Relaxed structures: Pmn21 Cu2MgSiS4(010) on P-3m1 Ge2Sb2Te5(0001)

2 cells of Cu2MgSiS4(010) on 6 of Ge2Sb2Te5(0001), with [100] along [1-100]; the film is strained by +3.4% and −2.1% in the plane and −0.2% along its normal. The learned potential PET-MAD placed the film on the substrate, for up to three pairs of terminations. DFT then relaxed up to 6 Å on each side of the interface, with the rest of the substrate held and the rest of the film rigid, and the same atoms of each slab alone.

The interface (24 Cu, 24 Ge, 12 Mg, 48 S, 24 Sb, 12 Si and 60 Te atoms), relaxed in r2SCAN+rVV10:
204
Lattice="0 7.3495 0 -12.7298 0 0 0 0 64.8" pbc="T T F"
Te -10.605 1.227 6.621
Te -6.362 1.227 6.621
Te -2.118 1.227 6.621
Te -12.727 4.902 6.621
Te -8.483 4.902 6.621
Te -4.24 4.902 6.621
Sb -12.724 0.004 8.327
Sb -8.481 0.004 8.327
Sb -4.238 0.004 8.327
Sb -10.603 3.679 8.327
Sb -6.359 3.679 8.327
Sb -2.116 3.679 8.327
Te -12.728 2.452 10.342
Te -8.484 2.452 10.342
Te -4.241 2.452 10.342
Te -10.606 6.127 10.342
Te -6.363 6.127 10.342
Te -2.12 6.127 10.342
Ge -10.608 1.225 12.002
Ge -6.365 1.225 12.002
Ge -2.122 1.225 12.002
Ge -8.486 4.9 12.002
Ge -4.243 4.9 12.002
Ge 0 4.9 12.002
Te -8.486 0 13.721
Te -4.243 0 13.721
Te 0 0 13.721
Te -10.608 3.675 13.721
Te -6.365 3.675 13.721
Te -2.122 3.675 13.721
Ge -8.486 2.45 15.44
Ge -4.243 2.45 15.44
Ge 0 2.45 15.44
Ge -10.608 6.125 15.44
Ge -6.365 6.125 15.44
Ge -2.122 6.125 15.44
Te -10.608 1.225 17.099
Te -6.365 1.225 17.099
Te -2.122 1.225 17.099
Te -8.486 4.9 17.099
Te -4.243 4.9 17.099
Te 0 4.9 17.099
Sb -8.486 0 19.128
Sb -4.243 0 19.128
Sb 0 0 19.128
Sb -10.608 3.675 19.128
Sb -6.365 3.675 19.128
Sb -2.122 3.675 19.128
Te -8.486 2.45 20.831
Te -4.243 2.45 20.831
Te 0 2.45 20.831
Te -10.608 6.125 20.831
Te -6.365 6.125 20.831
Te -2.122 6.125 20.831
Te -10.608 1.225 23.941
Te -6.365 1.225 23.941
Te -2.122 1.225 23.941
Te -8.486 4.9 23.941
Te -4.243 4.9 23.941
Te 0 4.9 23.941
Sb -8.486 0 25.644
Sb -4.243 0 25.644
Sb 0 0 25.644
Sb -10.608 3.675 25.644
Sb -6.365 3.675 25.644
Sb -2.122 3.675 25.644
Te -8.486 2.45 27.673
Te -4.243 2.45 27.673
Te 0 2.45 27.673
Te -10.608 6.125 27.673
Te -6.365 6.125 27.673
Te -2.122 6.125 27.673
Ge -10.608 1.225 29.332
Ge -6.365 1.225 29.332
Ge -2.122 1.225 29.332
Ge -8.486 4.9 29.332
Ge -4.243 4.9 29.332
Ge 0 4.9 29.332
Te -8.486 0 31.051
Te -4.243 0 31.051
Te 0 0 31.051
Te -10.608 3.675 31.051
Te -6.365 3.675 31.051
Te -2.122 3.675 31.051
Ge -8.486 2.45 32.77
Ge -4.243 2.45 32.77
Ge 0 2.45 32.77
Ge -10.608 6.125 32.77
Ge -6.365 6.125 32.77
Ge -2.122 6.125 32.77
Te -10.614 1.223 34.422
Te -6.356 1.237 34.432
Te -2.131 1.231 34.444
Te -4.246 4.89 34.443
Te -12.719 4.905 34.461
Te -8.501 4.903 34.457
Sb -8.48 0.015 36.428
Sb -4.247 0.005 36.445
Sb -0.009 0.019 36.431
Sb -10.604 3.682 36.473
Sb -6.38 3.688 36.453
Sb -2.117 3.693 36.451
Te -4.244 2.454 38.103
Te -10.592 6.138 38.069
Te -8.466 2.462 38.212
Te -0.031 2.47 38.21
Te -6.397 6.145 38.154
Te -2.115 6.148 38.155
S -10.91 0.492 41.117
S -4.524 0.469 41.088
S -10.908 4.389 41.116
S -4.527 4.414 41.08
Cu -6.679 0.553 41.603
Cu -0.331 0.557 41.626
Cu -6.681 4.323 41.602
Cu -0.327 4.312 41.622
S -7.984 6.114 41.919
S -1.609 6.109 41.972
Si -10.169 6.114 42.113
Si -3.797 6.114 42.121
Mg -10.138 2.44 42.344
Mg -3.795 2.443 42.309
S -7.64 2.438 42.367
S -1.299 2.437 42.379
S -10.771 6.113 44.178
Mg -6.912 6.113 44.165
S -4.423 6.111 44.178
Mg -0.529 6.111 44.2
Si -6.957 2.437 44.414
Si -0.604 2.436 44.421
S -11.188 2.438 44.545
S -4.812 2.437 44.527
Cu -10.054 0.599 45.344
Cu -3.695 0.594 45.343
Cu -10.056 4.277 45.345
Cu -3.696 4.279 45.345
S -7.76 0.723 45.414
S -1.403 0.722 45.423
S -7.762 4.152 45.412
S -1.404 4.151 45.422
S -10.947 0.462 47.479
S -4.582 0.462 47.479
S -10.949 4.412 47.481
S -4.584 4.412 47.481
Cu -6.893 0.605 47.561
Cu -0.528 0.605 47.561
Cu -6.9 4.267 47.558
Cu -0.535 4.267 47.558
S -7.981 6.113 48.403
S -1.616 6.113 48.403
Si -10.133 6.112 48.499
Si -3.768 6.112 48.499
Mg -10.114 2.437 48.675
S -7.63 2.436 48.744
Mg -3.749 2.437 48.675
S -1.265 2.436 48.744
S -10.811 6.113 50.528
S -4.446 6.113 50.528
Mg -6.929 6.112 50.601
Mg -0.564 6.112 50.601
Si -6.954 2.438 50.774
Si -0.589 2.438 50.774
S -11.167 2.438 50.872
S -4.802 2.438 50.872
Cu -10.076 0.594 51.714
Cu -3.712 0.594 51.714
Cu -10.079 4.282 51.714
Cu -3.714 4.282 51.714
S -7.766 0.738 51.794
S -1.401 0.738 51.794
S -7.769 4.138 51.793
S -1.404 4.138 51.793
S -10.954 0.485 53.842
S -4.589 0.485 53.842
S -10.955 4.399 53.843
S -4.59 4.399 53.843
Cu -6.886 0.625 53.938
Cu -0.521 0.625 53.938
Cu -6.888 4.253 53.932
Cu -0.523 4.253 53.932
S -7.998 6.114 54.721
S -1.633 6.114 54.721
Si -10.143 6.117 54.832
Si -3.778 6.117 54.832
Mg -10.1 2.441 55.084
S -7.605 2.441 55.122
Mg -3.735 2.441 55.084
S -1.241 2.441 55.122
S -10.837 6.115 56.865
S -4.472 6.115 56.865
Mg -6.99 6.115 56.956
Mg -0.625 6.115 56.956
Si -6.97 2.441 57.192
Si -0.605 2.441 57.192
S -11.153 2.439 57.352
S -4.788 2.439 57.352
Cu -9.818 0.644 57.541
Cu -3.453 0.644 57.541
Cu -9.822 4.234 57.537
Cu -3.457 4.234 57.537
S -7.714 0.733 58.209
S -1.35 0.733 58.209
S -7.718 4.149 58.209
S -1.353 4.149 58.209

The strained slab of Pmn21 Cu2MgSiS4(010) alone (24 Cu, 12 Mg, 48 S and 12 Si atoms), relaxed in r2SCAN+rVV10:
96
Lattice="0 7.3495 0 -12.7298 0 0 0 0 30.24" pbc="T T F"
S -10.912 0.471 6.542
S -4.547 0.471 6.542
S -10.911 4.393 6.542
S -4.546 4.393 6.542
Cu -6.666 0.55 7.182
Cu -0.302 0.55 7.182
Cu -6.666 4.314 7.181
Cu -0.301 4.314 7.181
S -7.982 6.107 7.411
S -1.617 6.107 7.411
Si -10.176 6.107 7.565
Si -3.812 6.107 7.565
Mg -10.183 2.432 7.797
Mg -3.818 2.432 7.797
S -7.671 2.432 7.875
S -1.306 2.432 7.875
S -10.791 6.107 9.633
S -4.426 6.107 9.633
Mg -6.92 6.107 9.667
Mg -0.555 6.107 9.667
Si -6.978 2.432 9.915
Si -0.613 2.432 9.915
S -11.196 2.432 10.019
S -4.831 2.432 10.019
Cu -10.075 0.582 10.825
Cu -3.71 0.582 10.825
Cu -10.076 4.282 10.826
Cu -3.712 4.282 10.826
S -7.78 0.716 10.909
S -1.415 0.716 10.909
S -7.781 4.149 10.907
S -1.417 4.149 10.907
S -10.96 0.456 12.962
S -4.596 0.456 12.962
Cu -6.906 0.599 13.045
Cu -0.542 0.599 13.045
Cu -6.914 4.261 13.042
Cu -0.549 4.261 13.042
S -10.963 4.406 12.964
S -4.598 4.406 12.964
S -7.995 6.106 13.887
S -1.63 6.106 13.887
Si -10.147 6.105 13.982
Si -3.782 6.105 13.982
Mg -10.127 2.43 14.158
S -7.644 2.43 14.227
Mg -3.763 2.43 14.158
S -1.279 2.43 14.227
S -10.825 6.106 16.011
S -4.46 6.106 16.011
Mg -6.943 6.106 16.084
Mg -0.578 6.106 16.084
Si -6.968 2.432 16.257
Si -0.603 2.432 16.257
S -11.181 2.431 16.355
S -4.816 2.431 16.355
Cu -10.09 0.587 17.198
Cu -3.725 0.587 17.198
Cu -10.092 4.276 17.197
Cu -3.728 4.276 17.197
S -7.78 0.731 17.278
S -1.415 0.731 17.278
S -7.783 4.131 17.276
S -1.418 4.131 17.276
S -10.968 0.478 19.325
S -4.603 0.478 19.325
S -10.969 4.393 19.326
S -4.604 4.393 19.326
Cu -6.9 0.619 19.422
Cu -0.535 0.619 19.422
Cu -6.902 4.246 19.416
Cu -0.537 4.246 19.416
S -8.012 6.108 20.204
S -1.647 6.108 20.204
Si -10.157 6.11 20.315
Si -3.792 6.11 20.315
Mg -10.114 2.434 20.567
S -7.619 2.435 20.605
Mg -3.749 2.434 20.567
S -1.255 2.435 20.605
S -10.851 6.108 22.348
S -4.486 6.108 22.348
Mg -7.004 6.108 22.439
Mg -0.639 6.108 22.439
Si -6.984 2.435 22.675
Si -0.619 2.435 22.675
S -11.167 2.433 22.836
S -4.802 2.433 22.836
Cu -9.832 0.638 23.024
Cu -3.467 0.638 23.024
Cu -9.835 4.228 23.021
Cu -3.471 4.228 23.021
S -7.728 0.726 23.693
S -1.363 0.726 23.693
S -7.731 4.142 23.692
S -1.367 4.142 23.692
